Relaxed surfaces of Ba11Ga9C60 (Amm2)

Miller indices refer to the conventional cell with roughly a = 15.3 Å, b = 21.5 Å, c = 7.4 Å. A slab's termination, or an adsorbate's site, needn't be the most stable one. Unless it was free, the lattice is the bulk crystal's, which may come from another functional.

A (351) slab (44 Ba, 240 C and 36 Ga atoms), relaxed in r2SCAN+rVV10 with the first 129 atoms held:
320
Lattice="18.9402 0 0 2.4347 21.3574 0 0 0 27.3621" pbc="T T F"
Ba 12.871 5.023 11.51
Ba 13.347 9.286 11.524
Ba 12.431 0.735 11.595
Ba 13.926 13.576 11.553
Ba 14.404 17.798 11.558
C 9.133 4.01 11.95
C 9.438 6.854 11.931
C 9.588 8.281 11.921
C 9.869 11.131 11.895
C 10.035 12.554 11.899
C 10.374 15.4 11.915
C 10.548 16.822 11.924
C 2.771 2.565 12.042
C 9.03 2.582 11.992
Ga 15.329 2.554 11.965
C 3.048 5.415 12.004
C 3.155 6.843 11.961
Ga 15.811 6.821 11.971
C 3.488 9.705 11.963
C 3.708 11.12 12.007
Ga 16.294 11.119 11.981
C 4.056 13.96 12.02
C 4.231 15.383 12.029
C 10.922 19.661 11.958
Ga 17.27 19.664 11.978
C 11.141 21.076 11.998
C 2.621 1.141 12.051
C 4.593 18.225 12.062
C 4.75 19.648 12.06
C 8.654 6.222 12.95
C 8.955 9.075 12.93
C 9.08 10.505 12.907
C 9.381 13.35 12.894
C 9.544 14.774 12.894
C 9.884 17.619 12.908
C 10.081 19.037 12.935
C 8.044 0.519 12.997
C 8.21 1.949 12.999
C 2.138 3.36 13.049
C 2.264 4.785 13.024
C 8.497 4.799 12.957
C 2.508 7.642 12.973
C 2.669 9.072 12.97
C 3.045 11.913 12.993
C 3.215 13.334 12.997
C 3.565 16.182 13.013
C 3.761 17.603 13.043
C 1.832 0.511 13.061
C 4.104 20.444 13.061
Ba 5.366 8.025 13.47
C 8.442 11.299 13.914
C 8.587 12.722 13.904
C 8.898 15.571 13.895
C 9.056 16.994 13.892
C 9.418 19.835 13.926
C 9.595 21.255 13.94
C 7.504 2.751 13.952
Ga 13.879 2.778 13.954
C 7.681 4.168 13.96
C 1.626 5.58 14.033
C 1.77 7.004 14.022
C 8.06 7.009 13.989
Ga 14.36 7.007 13.954
C 8.216 8.442 13.982
C 2.079 9.861 14.009
C 2.228 11.282 13.997
Ga 14.825 11.26 13.983
C 2.509 14.134 13.952
C 2.681 15.565 13.957
Ga 15.292 15.556 14.013
C 3.099 18.4 14.032
C 3.275 19.819 14.045
Ga 15.808 19.822 13.973
C 1.178 1.308 14.055
C 1.344 2.73 14.059
Ba 16.224 0.303 14.41
Ba 16.807 4.574 14.43
Ba 17.283 8.837 14.444
Ba 17.719 13.143 14.368
Ba 18.196 17.366 14.372
Ba 11.407 11.681 14.506
Ba 11.883 15.944 14.52
Ba 12.461 20.235 14.549
Ba 10.505 3.1 14.554
Ba 10.966 7.394 14.591
C 6.475 0.701 14.911
C 6.649 2.123 14.92
C 7.669 10.669 14.946
C 7.974 13.513 14.927
C 8.124 14.94 14.918
C 8.405 17.79 14.891
C 8.571 19.213 14.895
C 0.332 0.685 15.025
C 7.023 4.962 14.954
Ga 13.371 4.965 14.974
C 7.242 6.377 14.994
C 1.157 7.8 15.047
C 1.307 9.224 15.038
C 7.565 9.241 14.988
Ga 13.865 9.212 14.961
C 1.584 12.074 15
C 1.691 13.502 14.958
Ga 14.347 13.48 14.967
C 2.024 16.364 14.959
C 2.244 17.779 15.003
Ga 14.83 17.778 14.977
C 2.592 20.619 15.016
C 0.694 3.526 15.058
C 0.851 4.95 15.056
C 5.645 0.076 15.89
C 5.986 2.921 15.905
C 6.182 4.338 15.931
C 7.19 12.881 15.946
C 7.491 15.734 15.927
C 7.616 17.164 15.903
C 7.917 20.009 15.89
C 18.607 1.483 16.009
C 18.803 2.904 16.039
C 6.58 7.178 15.994
C 6.746 8.607 15.995
C 19.614 10.018 16.046
C 19.74 11.444 16.02
C 7.033 11.458 15.953
C 19.984 14.301 15.969
C 20.145 15.731 15.966
C 20.521 18.572 15.989
C 20.691 19.993 15.993
C 19.146 5.745 16.057
C 19.308 7.169 16.057
Ba 3.445 16.915 6.432
Ba 2.215 4.118 6.515
Ba 2.234 8.393 6.613
Ba 2.655 12.647 6.587
Ba 4.261 21.185 6.606
C 4.307 6.614 7.275
C 4.607 9.631 7.257
C 4.702 10.946 7.258
C 5.026 13.939 7.268
C 5.343 15.228 7.316
C 4.205 0.984 7.412
C 4.267 2.34 7.38
C 4.451 5.292 7.368
C 5.851 18.171 7.373
C 6.207 19.437 7.442
Ga 19.803 15.121 7.54
Ga 18.819 6.402 7.6
Ga 20.508 19.392 7.686
Ga 18.668 2.214 7.758
Ba 16.505 15.547 8.123
Ba 15.445 6.805 8.221
Ba 17.025 19.777 8.248
Ba 15.048 2.538 8.264
Ba 16.049 11.148 8.268
C 4.503 8.85 8.45
C 12.748 6.537 8.48
C 4.377 7.427 8.462
C 12.909 7.853 8.5
C 4.788 11.732 8.456
C 4.953 13.146 8.465
C 5.429 15.977 8.523
C 3.993 0.258 8.646
C 12.377 2.25 8.589
C 4.246 3.121 8.599
C 12.514 3.588 8.585
C 4.336 4.555 8.573
C 13.313 10.776 8.572
C 13.5 12.096 8.603
Ga 19.429 17.342 8.634
C 5.659 17.381 8.553
C 14.343 19.316 8.606
C 6.222 20.199 8.641
C 14.48 20.649 8.587
Ga 17.555 0.21 8.746
Ga 17.899 4.384 8.748
Ga 18.907 13.074 8.742
C 13.887 15.036 8.673
C 14.026 16.373 8.66
Ga 18.389 8.57 8.767
Ba 6.561 1.456 9.017
C 11.619 5.879 9.035
C 11.944 8.744 9.042
C 11.054 0.18 9.088
C 11.211 1.602 9.085
C 11.488 4.459 9.052
C 12.13 10.151 9.06
C 12.514 12.995 9.109
C 12.687 14.408 9.123
C 13.011 17.26 9.12
C 13.172 18.676 9.106
C 3.992 5.317 9.739
C 4.082 6.74 9.687
C 4.321 9.608 9.655
C 4.484 11.031 9.668
C 4.856 13.875 9.697
C 5.056 15.289 9.722
C 3.664 1.023 9.825
C 3.809 2.45 9.808
C 5.506 18.119 9.775
C 5.728 19.529 9.809
C 10.389 2.418 9.938
C 10.529 3.844 9.923
C 10.829 6.697 9.909
C 10.986 8.12 9.906
C 11.335 10.969 9.927
C 11.522 12.387 9.946
C 11.865 15.227 9.965
C 12.031 16.651 9.97
C 12.365 19.496 9.965
C 12.522 20.922 9.957
C 3.749 7.511 10.84
C 3.893 8.927 10.83
Ga 16.025 0.317 10.95
C 9.436 0.365 10.95
C 9.587 1.785 10.943
C 3.403 3.221 10.939
C 3.514 4.643 10.906
C 9.867 4.647 10.906
Ga 16.437 4.601 10.938
C 10.016 6.064 10.9
C 10.325 8.922 10.889
Ga 16.894 8.877 10.9
C 10.487 10.338 10.886
Ba 19.95 10.676 10.86
C 4.265 11.781 10.867
Ga 17.531 13.085 10.877
C 4.448 13.19 10.881
C 10.84 13.188 10.911
C 11.009 14.603 10.919
Ba 20.482 15.022 10.939
C 4.818 16.041 10.912
C 5.013 17.451 10.936
C 11.353 17.453 10.934
Ga 18.136 17.567 10.865
C 11.531 18.866 10.943
C 3.107 0.36 10.962
C 5.376 20.297 10.96
Ba 18.907 2.169 11.139
Ba 19.384 6.398 11.071
Ba 20.989 19.322 11.051
C 4.879 0.872 16.796
C 5.055 2.293 16.807
Ga 12.079 9.499 16.833
C 6.816 17.974 16.78
C 6.961 19.395 16.768
C 17.709 0.864 16.939
C 5.465 5.14 16.883
Ga 11.503 5.161 16.886
C 5.651 6.557 16.91
C 6.01 9.418 16.932
C 6.177 10.839 16.925
C 6.456 13.7 16.875
Ga 12.523 13.687 16.946
C 6.598 15.125 16.861
C 19.458 16.533 16.933
Ga 12.936 17.957 16.94
C 19.649 17.951 16.946
C 18.094 3.71 16.99
C 18.263 5.124 16.994
C 18.596 7.974 17.005
C 18.76 9.39 17.008
C 19.036 12.249 16.973
C 19.165 13.669 16.955
C 19.991 20.799 16.953
Ga 10.904 0.906 17.245
C 6.156 20.181 17.647
C 3.97 0.24 17.701
Ba 13.894 2.656 17.712
C 5.881 17.38 17.677
C 16.95 1.683 17.849
C 4.357 3.086 17.766
C 17.109 3.099 17.838
C 4.577 4.483 17.807
Ba 8.347 5.586 17.766
C 17.441 5.946 17.833
C 17.61 7.358 17.842
Ba 8.886 9.725 17.765
Ba 14.936 11.304 17.763
C 5.607 13.085 17.843
Ba 15.366 15.541 17.8
C 5.848 15.945 17.762
Ga 11.796 15.914 17.816
Ba 15.864 19.75 17.771
Ba 14.304 7.013 17.874
C 4.979 7.372 17.891
C 5.164 8.779 17.908
C 17.964 10.208 17.875
Ga 11.437 11.64 17.937
C 18.123 11.617 17.88
C 5.491 11.677 17.874
C 18.397 14.488 17.858
C 18.545 15.905 17.855
Ba 9.611 18.323 17.859
C 18.921 18.766 17.888
Ga 12.265 20.186 17.889
C 19.067 20.18 17.87
Ba 7.59 1.325 17.963
Ga 10.409 3.174 17.986
Ba 9.191 14.011 17.979
C 4.912 18.197 18.368
C 5.05 19.584 18.355
C 16.215 3.978 18.526
C 16.382 5.297 18.529
C 15.938 1.028 18.618
C 3.256 1.106 18.581
C 3.439 2.413 18.608
C 16.75 8.235 18.569
C 16.929 9.545 18.6
C 17.421 13.803 18.648
C 17.727 16.786 18.646
C 18.189 21.062 18.597
C 3.965 5.386 18.682
C 4.148 6.628 18.739
C 4.687 10.939 18.749
C 17.306 12.489 18.657
C 4.87 13.946 18.693
C 4.977 15.259 18.66
C 17.926 18.105 18.681
C 4.556 9.69 18.782
Ba 0.783 0.255 19.03
Ba 2.688 16.584 18.955

A (011) slab (22 Ba, 120 C and 18 Ga atoms), relaxed in r2SCAN+rVV10 with the first 59 atoms held:
160
Lattice="11.3712 0 0 0 15.1469 0 0 0 29.8895" pbc="T T F"
C 4.605 2.406 12.608
C 8.389 2.434 12.605
Ga 0.815 7.573 12.6
C 4.605 12.741 12.608
C 8.389 12.713 12.605
C 5.956 2.384 13.076
C 2.171 2.485 13.075
Ba 9.772 5.201 13.095
Ba 9.772 9.945 13.095
C 2.171 12.662 13.075
C 5.956 12.763 13.076
C 3.524 2.449 13.545
C 11.098 2.555 13.539
Ga 7.314 7.573 13.519
C 11.098 12.591 13.539
C 3.524 12.697 13.545
C 8.657 2.455 14.011
C 1.089 2.555 14.011
Ga 4.899 7.573 14.003
C 1.089 12.591 14.011
C 8.657 12.692 14.011
C 6.227 2.384 14.483
C 10.007 2.545 14.482
Ba 2.405 5.201 14.483
Ba 2.405 9.945 14.483
C 10.007 12.601 14.482
C 6.227 12.763 14.483
Ba 0.005 0 14.937
C 3.795 2.434 14.954
C 7.575 2.41 14.953
C 3.795 12.713 14.954
C 7.575 12.737 14.953
C 5.145 2.389 15.422
C 1.362 2.545 15.427
Ga 8.888 7.573 15.425
C 1.362 12.601 15.427
C 5.145 12.758 15.422
C 2.714 2.455 15.893
C 10.28 2.549 15.895
Ba 6.489 5.113 15.887
Ba 6.489 10.034 15.887
C 10.28 12.598 15.895
C 2.714 12.692 15.893
Ga 4.074 7.573 16.336
C 7.845 2.425 16.36
C 0.273 2.549 16.368
C 0.273 12.598 16.368
C 7.845 12.722 16.36
C 5.415 2.384 16.829
C 9.199 2.476 16.833
C 9.199 12.67 16.833
C 5.415 12.763 16.829
Ga 1.658 7.573 16.86
C 2.981 2.41 17.302
C 6.766 2.406 17.298
Ba 10.568 5.202 17.269
Ba 10.568 9.945 17.269
C 2.981 12.737 17.302
C 6.766 12.741 17.298
Ba 2.028 0 7.31
C 6.25 2.301 8.167
C 6.25 12.846 8.167
Ba 8.93 4.922 8.252
Ga 11.204 7.573 8.262
Ba 8.93 10.225 8.252
C 3.716 2.005 8.383
C 3.716 13.142 8.383
C 7.448 2.464 8.474
C 7.448 12.683 8.474
C 5.016 2.19 8.839
C 5.016 12.957 8.839
C 1.314 2.243 8.852
C 1.314 12.904 8.852
Ga 6.457 7.573 9.242
C 2.662 2.146 9.347
C 10.293 2.784 9.329
Ba 1.787 4.972 9.298
Ba 1.787 10.175 9.298
C 10.293 12.363 9.329
C 2.662 13.001 9.347
Ga 4.051 7.573 9.633
C 0.258 2.475 9.781
C 7.872 2.525 9.836
C 7.872 12.622 9.836
C 0.258 12.672 9.781
C 5.397 2.302 10.275
C 9.246 2.613 10.266
C 9.246 12.534 10.266
C 5.397 12.845 10.275
Ga 10.64 7.573 10.608
C 6.759 2.399 10.736
C 6.759 12.748 10.736
C 2.966 2.327 10.752
C 2.966 12.82 10.752
Ga 8.17 7.573 11.061
C 4.322 2.333 11.209
C 0.536 2.467 11.206
C 0.536 12.68 11.206
C 4.322 12.814 11.209
Ba 5.662 5.118 11.484
Ba 5.662 10.028 11.484
C 1.888 2.445 11.672
C 9.48 2.48 11.681
C 1.888 12.702 11.672
C 9.48 12.667 11.681
Ga 3.232 7.573 12.016
C 7.034 2.403 12.148
C 10.827 2.488 12.14
C 7.034 12.744 12.148
C 10.827 12.659 12.14
C 4.336 2.396 17.76
C 0.539 2.494 17.763
C 0.539 12.652 17.763
C 4.336 12.751 17.76
Ga 8.172 7.573 17.98
C 1.888 2.463 18.222
C 9.474 2.523 18.226
C 9.474 12.624 18.226
C 1.888 12.683 18.222
Ga 5.72 7.573 18.414
C 7.049 2.492 18.698
C 10.825 2.596 18.681
C 10.825 12.551 18.681
C 7.049 12.655 18.698
Ba 3.33 5.16 18.974
Ba 3.33 9.987 18.974
C 4.608 2.432 19.174
C 8.4 2.6 19.154
C 8.4 12.547 19.154
C 4.608 12.715 19.174
Ga 0.804 7.573 19.271
C 5.968 2.528 19.629
C 2.115 2.623 19.633
C 2.115 12.524 19.633
C 5.968 12.619 19.629
C 11.1 3.018 20.034
Ga 9.849 7.573 19.951
C 11.1 12.129 20.034
C 3.48 2.537 20.075
C 3.48 12.61 20.075
C 8.695 2.921 20.534
C 1.1 3.095 20.483
C 1.1 12.052 20.483
C 8.695 12.226 20.534
C 10.009 3.358 20.899
Ga 4.883 7.573 20.851
C 10.009 11.789 20.899
C 6.346 2.735 21.049
C 6.346 12.412 21.049
Ga 2.466 7.573 21.101
Ba 7.51 5.51 21.193
Ba 7.51 9.637 21.193
C 3.92 2.795 21.391
C 3.92 12.352 21.391
C 7.641 2.978 21.498
C 7.641 12.169 21.498
C 5.113 2.865 21.734
C 5.113 12.282 21.734
Ba 0.381 4.886 22.236
Ba 0.381 10.261 22.236

A (111) slab (22 Ba, 120 C and 18 Ga atoms), relaxed in r2SCAN+rVV10 with the first 64 atoms held:
160
Lattice="11.3712 0 0 2.4386 16.7016 0 0 0 29.9402" pbc="T T F"
Ba 12.211 8.464 12.491
C 8.665 5.324 12.563
C 1.075 5.471 12.629
Ga 5.689 11.018 12.624
C 2.706 16.628 12.646
C 7.853 0.012 12.681
C 10.014 5.15 12.999
C 6.234 5.171 13.011
Ga 3.254 10.824 13.041
C 7.858 16.491 13.099
C 11.643 16.496 13.097
Ba 8.134 13.447 13.235
C 7.584 4.933 13.416
C 3.801 5.073 13.486
C 5.419 16.231 13.499
C 9.208 16.318 13.532
Ba 4.844 7.88 13.749
C 5.153 4.794 13.87
C 1.347 4.879 13.913
Ga 9.753 10.437 13.874
C 2.978 16.021 13.91
C 6.776 16.082 13.943
C 10.284 4.571 14.282
C 2.712 4.68 14.342
Ga 7.337 10.233 14.314
C 4.338 15.823 14.338
C 11.912 15.864 14.353
Ba 12.211 12.766 14.489
C 7.853 4.336 14.69
C 11.638 4.418 14.733
C 13.265 15.635 14.762
C 9.477 15.721 14.806
Ba 8.927 7.208 14.985
C 5.42 4.16 15.13
C 9.204 4.158 15.124
C 7.044 15.507 15.225
C 10.827 15.483 15.211
C 6.77 3.94 15.541
C 2.98 4.022 15.585
Ga 11.327 9.634 15.603
C 4.61 15.238 15.616
Ba 4.844 12.182 15.748
C 8.395 15.33 15.659
C 4.337 3.779 15.986
C 11.91 3.843 16.011
C 13.536 14.979 16.006
C 5.963 15.073 16.057
Ba 1.635 6.706 16.277
C 1.899 3.644 16.439
C 9.473 3.606 16.417
Ga 6.512 9.25 16.429
C 3.528 14.78 16.435
C 11.096 14.872 16.477
C 7.038 3.352 16.819
C 10.827 3.441 16.856
Ga 4.096 9.029 16.905
C 12.446 14.591 16.866
C 8.665 14.737 16.935
Ba 8.927 11.671 17.058
C 4.605 3.169 17.253
C 8.389 3.196 17.262
C 6.234 14.493 17.341
C 10.014 14.515 17.35
Ba 5.696 6.019 17.543
Ba 3.45 0.659 7.506
Ba 6.055 9.177 7.696
Ba 10.937 10.809 8.474
C 7.838 7.462 8.883
C 10.257 8.157 8.863
C 12.649 8.932 9.157
C 9.205 7.271 9.303
C 11.594 7.935 9.312
C 4.599 1.797 9.439
C 5.409 7.384 9.431
Ba 7.929 3.476 9.482
C 2.582 8.704 9.557
C 2.162 1.222 9.652
C 6.764 6.947 9.693
C 5.903 1.743 9.893
Ba 1.347 3.689 9.977
Ga 8.131 12.328 9.976
C 2.989 7.431 10.09
Ga 5.862 11.457 10.135
C 3.495 1.196 10.176
C 11.924 6.838 10.206
Ga 3.444 10.486 10.201
C 11.107 1.452 10.256
C 4.364 6.972 10.269
C 1.048 0.944 10.53
C 9.482 6.423 10.471
C 1.914 6.638 10.613
C 8.67 1.322 10.745
C 7.04 6.215 10.919
C 10.83 6.221 10.914
C 6.214 0.973 11.068
C 10.021 0.994 11.08
Ba 8.13 9.096 11.161
C 8.396 5.972 11.304
Ga 12.915 11.862 11.326
C 3.794 0.596 11.439
C 4.609 6.083 11.381
Ba 3.979 14.062 11.359
C 7.608 0.762 11.481
Ga 10.472 11.455 11.686
C 1.349 0.333 11.814
C 5.954 5.797 11.752
C 2.18 5.876 11.811
C 5.152 0.443 11.851
C 2.705 0.145 12.244
C 11.1 5.584 12.173
C 3.527 5.664 12.217
C 10.287 0.192 12.257
C 5.961 3.028 17.698
C 2.18 3.111 17.728
C 3.798 14.193 17.722
Ga 10.479 8.346 17.848
C 7.581 14.347 17.777
C 12.716 13.967 18.13
C 3.529 2.947 18.153
C 11.118 2.913 18.153
C 5.151 14.089 18.178
Ga 8.023 8.409 18.37
C 2.7 13.749 18.539
C 8.621 2.748 18.604
C 1.102 2.815 18.616
Ba 12.891 10.687 18.604
C 10.291 13.894 18.603
C 9.987 2.525 18.983
C 11.634 13.614 18.992
C 7.863 13.727 19.037
Ba 2.58 16.657 18.966
C 6.248 2.815 19.106
Ga 3.126 7.759 19.087
C 9.209 13.442 19.41
C 3.831 2.676 19.534
C 5.426 13.527 19.474
C 7.607 2.787 19.572
Ga 12.069 7.446 19.597
Ba 5.582 10.371 19.891
C 2.927 13.187 19.854
C 6.787 13.307 19.875
C 1.471 2.511 20.036
C 5.164 2.701 20.012
Ba 9.542 5.143 19.995
C 11.907 12.795 20.163
C 10.409 2.296 20.332
C 4.298 13.141 20.295
C 9.487 12.468 20.448
C 2.767 2.519 20.506
Ga 4.981 7.16 20.533
C 1.891 12.594 20.599
C 11.595 2.332 20.746
Ga 7.379 7.519 20.682
C 10.831 12.034 20.703
C 7.16 12.554 21.098
C 8.411 11.971 21.276
C 4.771 12.648 21.53
Ba 9.91 9.752 21.727
C 5.953 12.429 21.859
Ba 4.413 3.928 22.078

A (111) slab (33 Ba, 180 C and 27 Ga atoms), relaxed in r2SCAN+rVV10 with the first 69 atoms held:
240
Lattice="11.3712 0 0 2.4386 16.7016 0 0 0 36.3218" pbc="T T F"
C 2.98 4.022 15.585
Ga 11.327 9.634 15.603
C 4.61 15.238 15.616
Ba 4.844 12.182 15.748
C 8.395 15.33 15.659
C 4.337 3.779 15.986
C 11.91 3.843 16.011
C 13.536 14.979 16.006
C 5.963 15.073 16.057
Ba 1.635 6.706 16.277
C 1.899 3.644 16.439
C 9.473 3.606 16.417
Ga 6.512 9.25 16.429
C 3.528 14.78 16.435
C 11.096 14.872 16.477
C 7.038 3.352 16.819
C 10.827 3.441 16.856
Ga 4.096 9.029 16.905
C 12.446 14.591 16.866
C 8.665 14.737 16.935
Ba 8.927 11.671 17.058
C 4.605 3.169 17.253
C 8.389 3.196 17.262
C 6.234 14.493 17.341
C 10.014 14.515 17.35
Ba 5.696 6.019 17.543
C 2.171 3.044 17.71
C 5.956 2.953 17.667
Ga 10.558 8.646 17.728
C 3.801 14.193 17.723
C 7.584 14.337 17.785
C 3.524 2.814 18.121
Ga 8.11 8.46 18.13
C 12.719 13.992 18.146
C 11.098 2.913 18.16
C 5.153 14.079 18.184
Ba 1.635 11.007 18.275
Ba 0.005 0.006 18.351
C 8.657 2.622 18.546
C 1.089 2.714 18.588
C 2.712 13.793 18.575
C 10.284 13.909 18.62
C 6.227 2.359 18.944
Ba 9.772 5.5 18.872
C 10.007 2.506 19.011
Ga 3.25 8.053 19.006
C 11.638 13.663 19.027
C 7.853 13.749 19.062
C 3.795 2.207 19.392
C 7.575 2.185 19.381
Ga 12.186 7.859 19.422
C 5.42 13.526 19.48
C 9.204 13.531 19.479
Ba 5.696 10.482 19.617
C 5.145 1.968 19.798
C 1.362 2.108 19.868
C 2.98 13.267 19.88
C 6.77 13.353 19.914
Ba 2.405 4.915 20.131
C 2.714 1.83 20.252
C 10.28 1.914 20.294
Ga 7.314 7.472 20.256
C 4.337 13.117 20.325
C 11.91 13.057 20.292
C 7.845 1.606 20.663
C 0.273 1.715 20.723
Ga 4.899 7.268 20.695
C 1.899 12.858 20.719
C 9.473 12.9 20.734
Ba 6.047 9.43 7.813
Ba 10.979 11.026 8.416
C 10.285 8.415 9.035
Ba 9.477 16.438 9.04
C 7.861 7.73 9.05
Ba 3.065 4.461 9.26
C 12.691 9.164 9.268
C 9.227 7.531 9.473
C 11.623 8.175 9.472
Ga 8.179 12.894 9.488
C 5.431 7.632 9.591
C 2.621 8.929 9.682
C 4.648 2.401 9.798
C 6.787 7.195 9.849
Ba 8.882 3.56 9.97
C 5.934 2.025 10.054
Ga 5.952 11.951 10.097
C 2.158 2.181 10.167
Ga 3.624 10.723 10.206
C 3.005 7.661 10.266
C 11.06 1.747 10.418
C 11.936 7.073 10.365
C 4.382 7.18 10.416
C 3.49 1.868 10.541
C 9.504 6.681 10.632
C 8.663 1.129 10.681
C 1.921 6.848 10.769
C 1.052 1.582 10.86
C 7.058 6.422 11.047
Ga 12.895 12.406 11.028
C 10.033 1.072 11.147
C 10.848 6.437 11.053
Ba 8.146 9.544 11.087
C 6.225 1.218 11.234
Ba 3.961 14.646 11.163
C 8.413 6.177 11.432
C 4.622 6.204 11.463
C 7.609 0.878 11.585
Ga 10.488 11.861 11.601
C 3.79 1.025 11.676
C 5.974 5.919 11.833
C 2.183 5.962 11.877
C 1.347 0.775 12.042
C 5.146 0.763 12.051
C 11.116 5.675 12.237
C 3.535 5.708 12.261
Ba 12.387 9.111 12.304
C 10.296 0.433 12.413
C 2.702 0.512 12.438
C 8.68 5.407 12.615
Ga 5.645 11.357 12.559
C 1.091 5.457 12.651
Ga 3.249 11.565 12.721
C 0.273 0.239 12.827
C 7.857 0.223 12.835
Ba 8.046 13.722 12.899
C 10.032 5.178 13.027
C 6.238 5.221 13.054
C 11.652 16.671 13.216
C 5.415 0.043 13.258
C 7.588 4.971 13.445
C 3.804 5.024 13.487
Ba 4.773 8.193 13.568
C 5.415 16.432 13.611
C 9.213 16.502 13.651
Ga 9.758 10.701 13.843
C 1.361 4.79 13.884
C 5.152 4.802 13.887
C 2.985 16.176 14.003
C 6.771 16.24 14.035
C 2.714 4.606 14.311
C 10.295 4.567 14.289
Ga 7.305 10.412 14.286
Ba 12.174 12.918 14.39
C 4.338 15.922 14.391
C 11.919 15.981 14.427
C 7.857 4.351 14.703
C 11.645 4.391 14.722
C 13.271 15.718 14.81
Ba 8.936 7.347 14.877
C 9.481 15.784 14.853
C 5.42 4.149 15.133
C 9.206 4.171 15.134
C 7.044 15.537 15.25
C 10.828 15.537 15.245
C 6.769 3.941 15.543
C 5.418 1.301 21.032
Ba 9.774 9.691 21.008
C 9.198 1.402 21.074
C 10.826 12.681 21.14
C 7.039 12.757 21.183
C 2.986 1.119 21.46
C 6.768 1.1 21.451
Ba 6.448 4.188 21.598
C 4.605 12.528 21.594
C 8.386 12.529 21.584
C 4.332 0.853 21.842
C 0.552 0.951 21.898
C 2.172 12.251 21.979
C 5.954 12.356 22.022
Ga 8.914 6.482 22.089
C 1.901 0.67 22.273
C 9.478 0.724 22.299
Ba 2.333 9.007 22.256
C 3.523 12.067 22.405
C 11.099 12.08 22.409
C 7.04 0.475 22.7
C 10.833 0.513 22.713
C 12.455 11.841 22.813
C 8.656 11.933 22.855
Ba 10.435 3.512 22.965
C 4.605 0.209 23.087
C 8.4 0.327 23.134
Ga 4.035 6.148 23.067
C 6.225 11.728 23.273
C 10.005 11.701 23.258
C 2.176 0.041 23.528
C 5.951 0.083 23.528
Ga 1.703 5.573 23.665
C 3.796 11.476 23.678
C 7.572 11.531 23.692
Ba 6.565 8.35 23.757
C 5.968 16.561 23.968
C 13.555 16.696 24.007
C 12.726 11.209 24.074
C 5.143 11.312 24.108
Ba 3.29 2.603 24.409
C 11.123 16.542 24.446
C 3.535 16.55 24.439
C 10.27 10.992 24.48
C 2.712 11.071 24.517
Ga 7.953 5.1 24.595
C 11.628 10.737 24.878
C 7.843 10.891 24.939
C 8.628 16.414 24.898
C 12.476 16.433 24.907
Ga 5.471 5.245 25.039
Ba 10.419 7.472 25.136
C 9.189 10.598 25.319
Ba 11.511 13.614 25.324
C 9.991 16.203 25.29
C 5.42 10.701 25.368
C 6.251 16.458 25.397
Ga 12.024 4.546 25.79
C 6.768 10.431 25.751
C 2.982 10.5 25.805
C 3.833 16.357 25.834
C 7.61 16.515 25.866
C 11.853 10.146 26.178
C 4.341 10.286 26.208
Ga 9.561 4.268 26.332
C 12.839 16.177 26.331
C 5.168 16.445 26.315
Ba 3.125 7.305 26.47
C 9.459 9.74 26.459
C 1.848 10.124 26.636
C 10.406 15.954 26.641
Ba 6.983 1.937 26.766
C 7.04 9.433 26.772
C 2.765 16.202 26.8
C 10.809 9.528 26.899
C 8.381 8.959 26.982
C 11.597 16.04 27.061
Ga 2.584 4.109 27.205
Ga 4.96 4.474 27.425
C 4.718 9.564 27.446
C 5.96 8.956 27.611
C 2.332 9.693 27.888
Ba 7.463 6.774 28.234
C 3.519 9.503 28.227
Ba 1.881 0.837 28.469

A (010) slab (11 Ba, 60 C and 9 Ga atoms), relaxed in r2SCAN+rVV10 with the first 26 atoms held:
80
Lattice="7.4472 0 0 0 15.1469 0 0 0 25.8245" pbc="T T F"
C 1.244 2.41 11.486
C 3.725 2.406 11.484
C 6.207 2.434 11.486
C 1.244 12.737 11.486
C 3.725 12.741 11.484
C 6.207 12.713 11.486
Ba 2.482 5.113 12.207
Ga 4.947 7.573 12.218
Ga 7.421 7.573 12.202
Ba 2.482 10.034 12.207
C 1.242 2.384 12.914
C 3.724 2.384 12.914
C 6.207 2.389 12.916
C 1.242 12.763 12.914
C 3.724 12.763 12.914
C 6.207 12.758 12.916
C 0 2.384 13.631
C 2.483 2.389 13.629
C 4.966 2.384 13.63
C 0 12.763 13.631
C 2.483 12.758 13.629
C 4.966 12.763 13.63
Ba 6.206 5.113 14.337
Ga 1.223 7.573 14.326
Ga 3.698 7.573 14.342
Ba 6.206 10.034 14.337
Ba 2.472 4.139 6.926
Ba 2.472 11.008 6.926
Ba 7.158 0 7.878
Ga 2.484 7.573 7.886
C 6.208 2.537 8.592
C 1.243 2.566 8.62
C 3.725 2.663 8.63
C 3.725 12.484 8.63
C 1.243 12.581 8.62
C 6.208 12.61 8.592
C 0.001 2.525 9.326
C 2.488 2.541 9.342
C 4.966 2.512 9.314
C 0.001 12.622 9.326
C 2.488 12.606 9.342
C 4.966 12.634 9.314
Ba 6.178 5.201 9.471
Ba 6.178 9.946 9.471
Ga 1.202 7.573 10.059
Ga 3.737 7.573 10.053
C 2.484 2.427 10.785
C 4.965 2.449 10.773
C 0.003 2.465 10.781
C 0.003 12.682 10.781
C 2.484 12.72 10.785
C 4.965 12.698 10.773
C 2.486 2.565 15.041
C 2.486 12.582 15.041
C 4.961 2.51 15.056
C 7.446 2.494 15.054
C 4.961 12.637 15.056
C 7.446 12.653 15.054
C 1.244 2.688 15.722
C 3.723 2.722 15.743
C 3.723 12.425 15.743
C 1.244 12.458 15.722
C 6.203 2.632 15.762
C 6.203 12.515 15.762
Ga 5.241 7.573 16.321
Ga 0.295 7.573 16.648
C 1.244 3.146 17.082
C 3.724 3.225 17.104
C 6.2 3.207 17.1
C 3.724 11.922 17.104
C 6.2 11.94 17.1
C 1.244 12.001 17.082
C 0.006 3.493 17.722
C 2.474 3.48 17.74
C 4.965 3.611 17.728
C 4.965 11.536 17.728
C 0.006 11.654 17.722
C 2.474 11.667 17.74
Ba 1.23 5.263 19.169
Ba 1.23 9.884 19.169
